Relaxed surfaces of InCuPt2 (P4/mmm)

Miller indices refer to the conventional cell with roughly a = 4.1 Å, c = 3.7 Å. A slab's termination, or an adsorbate's site, needn't be the most stable one. Unless it was free, the lattice is the bulk crystal's, which may come from another functional.

A (111) slab (7 Cu, 7 In and 14 Pt atoms), relaxed in r2SCAN:
28
Lattice="5.53 0 0 2.5763 4.8932 0 0 0 28.0105" pbc="T T F"
In 8.041 4.854 6.943
Pt 2.698 0.011 7.278
Pt 1.267 2.382 7.278
Cu 4.028 2.431 7.253
Pt 4.287 0.901 9.448
Pt 2.794 3.373 9.448
Cu 1.471 0.888 9.469
In 5.552 3.351 9.467
In 2.963 1.789 11.707
Pt 5.73 1.791 11.736
Pt 4.254 4.236 11.736
Cu 7.019 4.237 11.726
In 0.377 0.228 14.005
Pt 3.142 0.228 14.005
Pt 1.666 2.674 14.005
Cu 4.431 2.674 14.005
Cu 1.842 1.112 16.284
Pt 4.607 1.113 16.275
Pt 3.132 3.558 16.275
In 5.898 3.56 16.303
In 3.309 1.997 18.543
Cu 7.39 4.461 18.542
Pt 6.067 1.976 18.562
Pt 4.575 4.448 18.562
Pt 3.587 0.445 20.733
Pt 2.065 2.967 20.733
Cu 4.833 2.918 20.757
In 0.82 0.495 21.068

A (212) slab (16 Cu, 16 In and 32 Pt atoms), relaxed in r2SCAN:
64
Lattice="5.53 0 0 -0.3775 17.0817 0 0 0 24.7828" pbc="T T F"
Cu 1.254 1.233 7.418
Pt 4.152 1.199 7.491
In 2.456 15.953 7.614
In -0.039 7.61 7.76
Pt 2.667 7.563 8.041
Pt -0.293 16.047 7.989
Cu 1.392 5.323 8.585
Pt 4.249 5.308 8.615
Pt 1.253 13.757 8.632
Cu 4.003 13.777 8.577
In -0.078 11.424 8.841
In 2.828 3.033 8.883
Pt 0.11 2.982 9.047
Pt 2.693 11.503 9.216
Pt 4.266 9.147 9.71
Cu 1.45 9.175 9.716
Pt 1.735 0.557 9.819
Cu 4.438 0.543 9.887
Pt 2.817 15.304 10.442
Pt 0.219 6.794 10.503
In 2.996 6.759 10.543
In 0.058 15.281 10.527
Pt 1.668 4.407 11.1
Cu 4.436 4.385 11.102
Cu 1.474 12.921 11.132
Pt 4.274 12.941 11.112
In 0.382 2.057 11.672
Pt 3.152 2.086 11.665
Pt 0.198 10.603 11.651
In 2.971 10.569 11.736
Pt 1.654 8.237 12.381
Cu 4.423 8.236 12.383
Cu 1.484 16.756 12.4
Pt 4.254 16.755 12.402
In 2.936 14.424 13.047
Pt 3.133 5.825 13.118
In 0.373 5.854 13.11
Pt 0.18 14.39 13.132
Cu 1.849 3.526 13.68
Pt 4.617 3.504 13.683
Pt 1.634 12.052 13.671
Cu 4.434 12.072 13.651
In 3.289 1.152 14.24
Pt 0.536 1.117 14.28
In 0.319 9.712 14.255
Pt 3.09 9.689 14.341
Cu 1.847 7.368 14.896
Pt 4.55 7.354 14.964
Pt 1.642 15.845 15.073
Cu 4.457 15.818 15.067
Pt 3.215 13.489 15.567
Pt 0.645 4.929 15.736
In 3.457 4.878 15.9
In 0.456 13.568 15.942
Pt 2.036 2.603 16.168
Cu 4.893 2.588 16.198
Cu 1.904 11.215 16.206
Pt 4.654 11.235 16.151
Pt 3.618 0.348 16.742
Pt 0.671 8.945 16.794
In 0.794 0.301 17.023
In 3.452 9.039 17.169
Pt 2.133 6.712 17.292
Cu 5.031 6.678 17.365

A (101) slab (12 Cu, 12 In and 24 Pt atoms), relaxed in r2SCAN:
48
Lattice="5.53 0 0 0 8.0831 0 0 0 30.8913" pbc="T T F"
Cu 1.665 6.062 7.484
Pt 4.337 6.062 7.544
In 0.102 0.146 8.369
In 0.102 3.895 8.369
Pt 2.861 4.043 8.647
Pt 2.861 8.082 8.647
Pt 1.313 2.021 9.881
Cu 4.085 2.021 9.877
Pt 1.209 6.062 10.005
Cu 4.055 6.062 10.046
In 2.553 0.001 11.327
Pt 5.322 0.02 11.282
In 2.553 4.04 11.327
Pt 5.322 4.021 11.282
Cu 1.098 2.021 12.675
Pt 3.862 2.021 12.678
Cu 1.085 6.062 12.697
Pt 3.854 6.062 12.701
Pt 2.392 0.003 14.08
In 5.159 0.007 14.053
Pt 2.392 4.039 14.08
In 5.159 4.035 14.053
Cu 3.675 2.021 15.44
Pt 0.906 6.062 15.441
Pt 0.915 2.021 15.45
Cu 3.676 6.062 15.451
In 2.193 4.048 16.838
Pt 4.959 4.044 16.812
In 2.193 8.076 16.838
Pt 4.959 8.081 16.812
Cu 0.736 2.021 18.194
Pt 3.497 2.021 18.19
Cu 0.723 6.062 18.216
Pt 3.49 6.062 18.213
In 4.798 4.043 19.564
Pt 2.029 4.062 19.609
Pt 2.029 8.063 19.609
In 4.798 8.082 19.564
Cu 3.296 2.021 20.846
Pt 0.613 2.021 20.887
Pt 0.509 6.062 21.01
Cu 3.267 6.062 21.014
Pt 4.49 0.001 22.244
Pt 4.49 4.04 22.244
In 1.72 4.188 22.522
In 1.72 7.937 22.522
Pt 3.014 2.021 23.347
Cu 0.156 2.021 23.407

A (221) slab (16 Cu, 16 In and 32 Pt atoms), relaxed in r2SCAN:
64
Lattice="5.7156 0 0 0 16.1436 0 0 0 25.0308" pbc="T T F"
In 0 16.029 7.158
Cu 2.858 15.98 7.421
Pt 1.523 5.619 8.027
Pt 4.193 5.619 8.027
Pt 1.39 13.883 8.026
Pt 4.326 13.883 8.026
In 2.858 11.625 8.158
In 0 3.429 8.312
Cu 2.858 3.422 8.528
Cu 0 11.688 8.611
Pt 1.42 1.258 9.104
Pt 4.296 1.258 9.104
Pt 1.479 9.588 9.271
Pt 4.236 9.588 9.271
In 0 7.315 9.448
Cu 2.858 7.251 9.656
Cu 0 15.172 9.938
In 2.858 15.134 9.971
Pt 1.383 4.804 10.542
Pt 4.332 4.804 10.542
Pt 1.448 12.834 10.594
Pt 4.267 12.834 10.594
Cu 0 2.498 11.118
In 2.858 2.524 11.11
Cu 2.858 10.665 11.25
In 0 10.614 11.306
Pt 1.417 8.251 11.741
Pt 4.298 8.251 11.741
Pt 1.427 0.291 11.901
Pt 4.288 0.291 11.901
Cu 0 6.064 12.443
In 2.858 6.037 12.479
In 0 14.132 12.552
Cu 2.858 14.104 12.588
Pt 1.431 3.734 13.13
Pt 4.285 3.734 13.13
Pt 1.441 11.918 13.289
Pt 4.275 11.918 13.289
In 2.858 9.554 13.724
Cu 0 9.504 13.781
In 0 1.5 13.921
Cu 2.858 1.526 13.913
Pt 1.41 7.334 14.437
Pt 4.306 7.334 14.437
Pt 1.475 15.365 14.489
Pt 4.241 15.365 14.489
In 0 5.035 15.059
Cu 2.858 4.996 15.093
Cu 0 12.917 15.375
In 2.858 12.854 15.583
Pt 1.379 10.58 15.76
Pt 4.337 10.58 15.76
Pt 1.438 2.767 15.927
Pt 4.277 2.767 15.927
Cu 2.858 8.48 16.42
Cu 0 0.603 16.503
In 2.858 0.596 16.719
In 0 8.543 16.873
Pt 1.468 6.285 17.005
Pt 4.248 6.285 17.005
Pt 1.335 14.55 17.004
Pt 4.381 14.55 17.004
Cu 0 4.188 17.609
In 2.858 4.139 17.872
